Relaxed structures: Cmcm YSi(111) on Fddd Ag2SO4(011)

3 cells of YSi(111) on 2 of Ag2SO4(011), with [1-10] along [100]; the film is strained by +3.0% and −3.4% in the plane and +0.3% along its normal. The learned potential PET-MAD placed the film on the substrate, for up to three pairs of terminations. DFT then relaxed up to 6 Å on each side of the interface, with the rest of the substrate held and the rest of the film rigid, and the same atoms of each slab alone.

The interface (40 Ag, 80 O, 20 S, 30 Si and 30 Y atoms), relaxed in r2SCAN+rVV10:
200
Lattice="5.7743 0 0 0 16.196 0 0 0 46.08" pbc="T T F"
O 3.51 0.457 6.989
O 3.679 4.506 6.987
O 3.51 8.555 6.989
O 3.679 12.604 6.987
Ag 1.54 1.268 7.358
Ag 5.655 5.317 7.352
Ag 1.54 9.367 7.358
Ag 5.655 13.415 7.352
O 5.27 1.856 7.929
O 1.922 5.903 7.937
O 5.27 9.954 7.929
O 1.922 14.001 7.937
S 4.416 0.644 8.132
S 2.78 4.694 8.135
S 4.416 8.742 8.132
S 2.78 12.792 8.135
O 1.896 3.509 8.291
O 5.301 7.558 8.282
O 1.896 11.607 8.291
O 5.301 15.656 8.282
O 3.641 0.815 9.402
O 3.562 4.867 9.401
O 3.641 8.913 9.402
O 3.562 12.966 9.401
Ag 5.603 3.493 9.657
Ag 1.594 7.54 9.657
Ag 5.603 11.591 9.657
Ag 1.594 15.638 9.657
Ag 2.846 2.67 10.654
Ag 4.365 6.719 10.654
Ag 2.846 10.768 10.654
Ag 4.365 14.817 10.654
O 0.85 1.332 10.949
O 0.593 5.382 10.949
O 0.85 9.43 10.949
O 0.593 13.48 10.949
O 4.93 2.666 12.025
O 2.288 6.715 12.025
O 4.93 10.764 12.025
O 2.288 14.813 12.025
S 0 1.453 12.163
S 1.444 5.502 12.163
S 0 9.551 12.163
S 1.444 13.6 12.163
O 4.93 0.24 12.301
O 2.288 4.29 12.301
O 4.93 8.338 12.301
O 2.288 12.388 12.301
O 0.844 1.578 13.377
O 0.6 5.627 13.377
O 0.844 9.676 13.377
O 0.6 13.725 13.377
Ag 2.887 0.299 13.597
Ag 4.331 4.348 13.597
Ag 2.887 8.397 13.597
Ag 4.331 12.446 13.597
Ag 1.444 3.473 14.684
Ag 0 7.522 14.684
Ag 1.444 11.571 14.684
Ag 0 15.62 14.684
O 3.487 2.194 14.904
O 3.731 6.243 14.904
O 3.487 10.292 14.904
O 3.731 14.341 14.904
O 5.175 3.531 15.98
O 2.043 7.58 15.98
O 5.175 11.629 15.98
O 2.043 15.678 15.98
S 4.331 2.318 16.118
S 2.887 6.367 16.118
S 4.331 10.416 16.118
S 2.887 14.466 16.118
O 5.175 1.106 16.256
O 2.043 5.155 16.256
O 5.175 9.204 16.256
O 2.043 13.253 16.256
O 3.487 2.443 17.332
O 3.731 6.492 17.332
O 3.487 10.541 17.332
O 3.731 14.59 17.332
Ag 1.444 1.164 17.552
Ag 0 5.213 17.552
Ag 1.444 9.262 17.552
Ag 0 13.311 17.552
Ag 4.331 0.289 18.64
Ag 2.887 4.338 18.64
Ag 4.331 8.387 18.64
Ag 2.887 12.436 18.64
O 0.844 3.059 18.86
O 0.6 7.108 18.86
O 0.844 11.157 18.86
O 0.6 15.206 18.86
O 2.288 0.347 19.936
O 4.93 4.396 19.936
O 2.288 8.445 19.936
O 4.93 12.495 19.936
S 0 3.184 20.074
S 1.444 7.233 20.074
S 0 11.282 20.074
S 1.444 15.331 20.074
O 4.93 1.971 20.212
O 2.288 6.02 20.212
O 4.93 10.069 20.212
O 2.288 14.118 20.212
O 0.858 3.313 21.292
O 0.581 7.343 21.278
O 0.86 11.347 21.298
O 0.584 15.452 21.286
Ag 4.291 14.376 21.424
Ag 2.961 2.205 21.514
Ag 4.306 6.302 21.454
Ag 2.971 9.994 21.622
Ag 1.797 13.091 22.454
Ag 0.146 1.234 22.556
Ag 1.873 5.365 22.589
Ag 5.696 9.383 22.572
O 1.971 8.375 23.314
O 5.191 13.06 23.316
O 3.317 11.518 23.547
O 5.471 5.52 23.553
O 2.243 14.998 23.624
O 3.519 4.07 23.702
O 4.489 15.905 23.743
O 2.554 1.19 23.755
O 4.282 8.28 23.992
O 5.721 3.135 24.056
S 4.876 4.334 24.222
S 4.508 12.105 24.198
S 3.081 16.07 24.185
S 2.891 8.237 24.45
O 5.434 11.034 24.676
O 2.651 6.88 25.087
Ag 0.25 14.773 25.104
Ag 1.883 2.994 25.264
Ag 0.21 7.14 25.546
O 2.59 9.283 25.47
O 4.052 12.803 25.461
O 4.815 4.662 25.702
Ag 1.73 12.092 25.663
O 3.031 15.984 25.686
Y 3.324 5.941 27.13
Y 5.047 11.343 27.184
Y 1.392 0.552 27.323
Si 4.969 8.489 27.32
Si 0.887 13.91 27.292
Si 2.838 3.046 27.427
Y 3.907 14.642 27.581
Y 0.098 3.81 27.782
Y 2.06 9.168 27.755
Si 4.335 1.316 28.127
Si 0.491 6.662 28.184
Si 2.295 12.027 28.155
Si 2.764 0.375 29.873
Si 4.674 5.772 29.877
Si 0.764 11.17 29.861
Y 3.076 3.296 30.129
Y 4.982 8.658 30.091
Y 1.141 14.085 30.051
Y 5.752 1.124 30.689
Y 1.918 6.525 30.696
Y 3.795 11.923 30.665
Si 2.185 9.416 30.827
Si 4.13 14.803 30.812
Si 0.286 4.027 30.851
Si 4.516 3.162 32.628
Si 0.667 8.561 32.628
Si 2.591 13.96 32.628
Y 2.933 0.658 32.813
Y 4.858 6.057 32.813
Y 1.008 11.455 32.813
Y 1.738 3.909 33.432
Y 3.662 9.308 33.432
Y 5.587 14.706 33.432
Si 0.153 1.407 33.613
Si 2.078 6.806 33.613
Si 4.002 12.204 33.613
Si 4.384 0.582 35.38
Si 0.534 5.981 35.38
Si 2.459 11.379 35.38
Y 4.716 3.472 35.567
Y 0.867 8.871 35.567
Y 2.791 14.269 35.567
Y 1.604 1.331 36.172
Y 3.529 6.73 36.172
Y 5.453 12.128 36.172
Si 1.92 4.224 36.344
Si 3.845 9.623 36.344
Si 5.769 15.021 36.344
Si 0.429 3.366 38.227
Si 2.354 8.765 38.227
Si 4.279 14.164 38.227
Y 4.539 0.893 38.288
Y 0.69 6.291 38.288
Y 2.615 11.69 38.288
Y 3.294 4.086 38.88
Y 5.219 9.485 38.88
Y 1.37 14.883 38.88
Si 1.711 1.525 39.119
Si 3.636 6.924 39.119
Si 5.561 12.322 39.119

The strained slab of Cmcm YSi(111) alone (30 Si and 30 Y atoms), relaxed in r2SCAN+rVV10:
60
Lattice="5.7743 0 0 0 16.196 0 0 0 25.6" pbc="T T F"
Si 3.006 3.122 6.788
Si 4.931 8.521 6.788
Si 1.081 13.919 6.788
Y 1.402 0.585 7.021
Y 3.326 5.984 7.021
Y 5.251 11.383 7.021
Y 0.169 3.775 7.625
Y 2.094 9.174 7.625
Y 4.018 14.572 7.625
Si 4.274 1.286 7.674
Si 0.424 6.685 7.674
Si 2.349 12.084 7.674
Si 2.761 0.422 9.573
Si 4.686 5.821 9.573
Si 0.836 11.219 9.573
Y 3.082 3.311 9.727
Y 5.006 8.709 9.727
Y 1.157 14.108 9.727
Y 5.745 1.171 10.337
Y 1.896 6.57 10.337
Y 3.82 11.968 10.337
Si 0.306 4.054 10.534
Si 2.231 9.453 10.534
Si 4.155 14.852 10.534
Si 4.536 3.217 12.31
Si 0.686 8.616 12.31
Si 2.611 14.015 12.31
Y 2.953 0.713 12.494
Y 4.877 6.112 12.494
Y 1.028 11.51 12.494
Y 1.757 3.964 13.113
Y 3.682 9.363 13.113
Y 5.607 14.761 13.113
Si 0.172 1.462 13.295
Si 2.097 6.861 13.295
Si 4.022 12.259 13.295
Si 4.403 0.637 15.062
Si 0.554 6.036 15.062
Si 2.479 11.434 15.062
Y 4.736 3.527 15.249
Y 0.886 8.926 15.249
Y 2.811 14.324 15.249
Y 1.624 1.386 15.854
Y 3.548 6.785 15.854
Y 5.473 12.183 15.854
Si 1.94 4.279 16.026
Si 3.864 9.678 16.026
Si 0.015 15.076 16.026
Si 0.449 3.421 17.909
Si 2.374 8.82 17.909
Si 4.298 14.219 17.909
Y 4.559 0.948 17.969
Y 0.71 6.346 17.969
Y 2.634 11.745 17.969
Y 3.314 4.141 18.562
Y 5.239 9.54 18.562
Y 1.389 14.938 18.562
Si 1.731 1.58 18.801
Si 3.656 6.979 18.801
Si 5.58 12.377 18.801
